Relaxed structures: Fm-3m ThSe(100) on Pbcn MgTe2O5(010)

7 cells of ThSe(100) on 3 of MgTe2O5(010), with [013] along [101]; the film is strained by +4.9% and −0.3% in the plane and −0.6% along its normal. The learned potential PET-MAD placed the film on the substrate, for up to three pairs of terminations. DFT then relaxed up to 6 Å on each side of the interface, with the rest of the substrate held and the rest of the film rigid, and the same atoms of each slab alone.

The interface (24 Mg, 120 O, 28 Se, 48 Te and 28 Th atoms), relaxed in r2SCAN+rVV10:
248
Lattice="5.9394 7.2171 0 -11.8787 7.2171 0 0 0 46.08" pbc="T T F"
O 0.073 1.145 6.846
O -5.866 8.362 6.846
O 0.073 8.362 6.846
O -4.457 3.613 6.897
O 1.482 3.613 6.897
O -8.987 6.09 6.85
O -3.048 6.09 6.85
O 2.891 6.09 6.85
O -4.457 10.83 6.897
Mg -7.425 7.225 7.201
Mg -1.486 7.225 7.201
Mg 4.454 7.225 7.201
Te 0.037 2.694 7.863
Te -3.013 4.534 7.857
Te 2.926 4.534 7.857
Te -5.902 9.911 7.863
Te 0.037 9.911 7.863
Te -3.013 11.751 7.857
O -2.03 1.411 8.47
O -6.882 5.818 8.466
O -0.942 5.818 8.466
O -7.969 8.628 8.47
O -2.03 8.628 8.47
O -6.882 13.036 8.466
O 1.053 2.221 9.396
O -4.027 4.995 9.396
O 1.913 4.995 9.396
O -4.887 9.438 9.396
O 1.053 9.438 9.396
O -4.026 12.212 9.396
Te -5.912 6.255 10.009
Te 0.027 6.255 10.009
Te -8.934 8.178 10.012
Te -2.995 8.178 10.012
Te 2.944 8.178 10.012
Te -5.912 13.472 10.009
O -2.704 2.546 10.949
O -6.207 4.669 10.945
O -0.268 4.669 10.945
O -7.421 7.222 10.938
O -1.482 7.222 10.938
O 4.457 7.222 10.938
O -8.643 9.764 10.949
O -2.704 9.764 10.949
O -6.207 11.886 10.945
Mg -4.455 3.606 11.004
Mg 1.484 3.606 11.004
Mg -4.455 10.823 11.004
Mg -1.485 3.609 12.237
Mg -7.424 10.826 12.237
Mg -1.485 10.826 12.237
O 0.295 2.534 12.336
O -3.265 4.683 12.336
O 2.674 4.683 12.336
O -10.394 7.217 12.29
O -4.454 7.217 12.29
O 1.485 7.217 12.29
O -5.644 9.751 12.336
O 0.295 9.751 12.336
O -3.265 11.9 12.336
Te 0.034 0.96 13.279
Te -8.944 6.257 13.279
Te -3.004 6.257 13.279
Te 2.935 6.257 13.279
Te -5.905 8.177 13.279
Te 0.035 8.177 13.279
O -1.88 2.232 13.804
O -7.029 4.985 13.804
O -1.09 4.985 13.804
O -7.819 9.449 13.804
O -1.88 9.449 13.804
O -7.029 12.202 13.804
O 1.09 1.376 14.766
O -4.059 5.841 14.766
O 1.88 5.841 14.766
O -4.85 8.594 14.766
O 1.09 8.594 14.766
O -4.059 13.058 14.766
Te -2.935 2.648 15.291
Te -5.974 4.569 15.291
Te -0.035 4.569 15.291
Te -8.874 9.865 15.291
Te -2.935 9.865 15.291
Te -5.974 11.786 15.291
O -6.235 6.142 16.234
O -0.295 6.142 16.234
O -8.614 8.292 16.234
O -2.674 8.292 16.234
O 3.265 8.292 16.234
O -6.235 13.359 16.234
O -1.485 3.609 16.281
Mg -10.394 7.217 16.334
Mg -4.454 7.217 16.334
Mg 1.485 7.217 16.334
O -7.424 10.826 16.281
O -1.485 10.826 16.281
Mg -7.424 7.217 17.53
Mg -1.485 7.217 17.53
Mg 4.455 7.217 17.53
O 0.295 1.075 17.63
O -4.455 3.609 17.583
O 1.485 3.609 17.583
O -9.204 6.142 17.63
O -3.265 6.142 17.63
O 2.674 6.142 17.63
O -5.644 8.292 17.63
O 0.295 8.292 17.63
O -4.455 10.826 17.583
Te 0.035 2.648 18.572
Te -3.004 4.569 18.572
Te 2.935 4.569 18.572
Te -5.905 9.865 18.572
Te 0.035 9.865 18.572
Te -3.004 11.786 18.572
O -1.88 1.376 19.098
O -7.029 5.841 19.098
O -1.09 5.841 19.098
O -7.819 8.594 19.098
O -1.88 8.594 19.098
O -7.029 13.058 19.098
O 1.09 2.232 20.06
O -4.059 4.985 20.06
O 1.88 4.985 20.06
O -4.85 9.449 20.06
O 1.09 9.449 20.06
O -4.059 12.202 20.06
Te -5.974 6.257 20.585
Te -0.034 6.257 20.585
Te -8.874 8.177 20.585
Te -2.935 8.177 20.585
Te 3.004 8.177 20.585
Te -5.974 13.474 20.585
O -2.674 2.534 21.527
O -6.235 4.683 21.527
O -0.295 4.683 21.527
O -8.614 9.751 21.527
O -2.674 9.751 21.527
O -6.235 11.9 21.527
Mg -4.455 3.609 21.627
Mg 1.485 3.609 21.627
O -7.424 7.217 21.574
O -1.485 7.217 21.574
O 4.455 7.217 21.574
Mg -4.455 10.826 21.627
O -10.143 7.224 22.632
Mg -7.389 10.729 22.616
Mg -1.555 3.532 22.849
O -3.3 4.67 22.843
O -4.489 7.159 22.809
O 1.968 7.278 22.887
O -5.729 9.669 22.892
Mg -1.455 10.848 22.929
O 0.212 2.584 22.981
O 0.388 9.907 22.982
O 2.857 4.541 23.129
O -3.297 11.787 23.187
Te 3.307 6.283 23.73
Te -8.852 6.377 23.695
Te -0.127 8.325 23.813
Te -2.815 6.117 23.865
Te -5.772 8.078 23.86
Te -0.041 1.248 24.249
O -1.769 9.207 24.296
O -1.865 1.716 24.527
O -1.498 4.78 24.542
O -6.769 4.846 24.784
O -4.456 8.434 25.231
O -7.6 9.326 25.27
Te 0.229 5.544 25.407
O -3.957 5.873 25.378
O -9.635 6.77 25.351
O 2.625 6.426 25.499
O 0.651 8.801 25.516
O -5.296 10.838 25.467
O 0.869 2.188 25.652
Te -3.477 10.142 25.68
Te -5.406 4.358 25.923
Mg 2.593 8.364 25.923
Mg -9.245 8.468 26.254
Te -7.073 10.773 26.383
Mg -3.868 7.053 27.035
O -2.893 8.841 27.043
O -8.893 10.417 27.224
O -5.575 5.782 27.294
Te -2.284 3.33 27.351
O -0.609 10.603 27.473
Th -0.583 8.233 27.587
Th 0.909 3.307 27.681
O 1.67 7.938 27.762
O -6.254 9.704 27.757
O -10.39 8.393 28.008
Te -3.772 12.06 27.994
O -2.116 6.599 28.158
O 4.798 7.274 28.483
Th -6.754 4.969 29.095
Th 3.029 7.923 29.419
Th -11.126 7.103 29.513
Th -5.44 9.793 29.747
Th -2.235 5.192 29.806
Se 0.584 6.068 29.982
Se -4.59 6.933 30.047
Se -7.968 7.739 30.092
Se -7.344 11.966 30.142
Se -4.628 3.144 30.163
Se -0.435 2.564 30.307
Se -2.454 9.865 30.374
Se 2.952 7.617 32.835
Th 0.482 5.979 32.938
Se -10.511 6.49 32.901
Th -3.791 7.121 32.92
Th -7.998 7.996 32.931
Se -5.526 9.679 32.928
Th -7.168 12.332 32.935
Th -0.383 1.811 33.027
Th -4.585 3.007 33.017
Se -2.066 4.532 32.991
Se -6.323 5.475 32.968
Th -2.902 11.071 32.954
Se 2.202 3.399 33.051
Se -1.113 8.519 33.167
Se -0.327 1.823 35.83
Se -4.569 2.854 35.83
Se 0.522 5.947 35.83
Se -3.721 6.978 35.83
Se -7.963 8.009 35.83
Se -2.872 11.102 35.83
Se -7.115 12.133 35.83
Th 2.218 3.37 36.126
Th -2.025 4.401 36.126
Th -6.267 5.432 36.126
Th -10.51 6.463 36.126
Th 3.066 7.494 36.126
Th -1.176 8.525 36.126
Th -5.419 9.556 36.126
Th -0.289 1.774 38.646
Th -4.532 2.805 38.646
Th 0.559 5.898 38.646
Th -3.683 6.929 38.646
Th -7.926 7.96 38.646
Th -2.835 11.053 38.646
Th -7.077 12.084 38.646
Se 2.259 3.321 39.19
Se -1.984 4.352 39.19
Se -6.226 5.383 39.19
Se -10.469 6.414 39.19
Se 3.107 7.445 39.19
Se -1.135 8.476 39.19
Se -5.378 9.507 39.19

The strained slab of Fm-3m ThSe(100) alone (28 Se and 28 Th atoms), relaxed in r2SCAN+rVV10:
56
Lattice="5.9394 7.2171 0 -11.8787 7.2171 0 0 0 23.04" pbc="T T F"
Se -0.381 1.775 6.811
Se 0.468 5.898 6.812
Se -3.774 6.93 6.811
Se -8.017 7.959 6.812
Se 1.317 10.022 6.811
Se -2.926 11.054 6.812
Se -7.168 12.085 6.811
Th 2.169 3.314 7.386
Th -2.075 4.346 7.386
Th -6.316 5.375 7.386
Th 3.017 7.438 7.386
Th -1.226 8.469 7.386
Th -5.469 9.501 7.386
Th -4.621 13.625 7.386
Th -0.62 1.914 9.895
Th 0.228 6.039 9.895
Th -4.013 7.068 9.895
Th -8.257 8.102 9.896
Th 1.077 10.162 9.896
Th -3.166 11.193 9.895
Th -7.407 12.222 9.895
Se 1.908 3.478 10.248
Se -2.333 4.508 10.248
Se -6.577 5.54 10.248
Se 2.758 7.601 10.248
Se -1.485 8.633 10.248
Se -5.726 9.662 10.248
Se -4.879 13.787 10.248
Se -0.654 1.933 12.899
Se 0.195 6.057 12.899
Se -4.048 7.088 12.899
Se -8.29 8.119 12.899
Se 1.043 10.181 12.899
Se -3.199 11.212 12.899
Se -7.442 12.243 12.899
Th 1.891 3.48 13.195
Th -2.352 4.511 13.195
Th -6.594 5.542 13.195
Th 2.739 7.604 13.195
Th -1.503 8.635 13.195
Th -5.746 9.666 13.195
Th -4.897 13.79 13.195
Th -0.616 1.884 15.715
Th 0.232 6.008 15.715
Th -4.01 7.039 15.715
Th -8.253 8.07 15.715
Th 1.081 10.132 15.715
Th -3.162 11.163 15.715
Th -7.404 12.194 15.715
Se 1.931 3.431 16.259
Se -2.311 4.462 16.259
Se -6.553 5.493 16.259
Se 2.78 7.555 16.259
Se -1.462 8.586 16.259
Se -5.705 9.617 16.259
Se -4.856 13.741 16.259
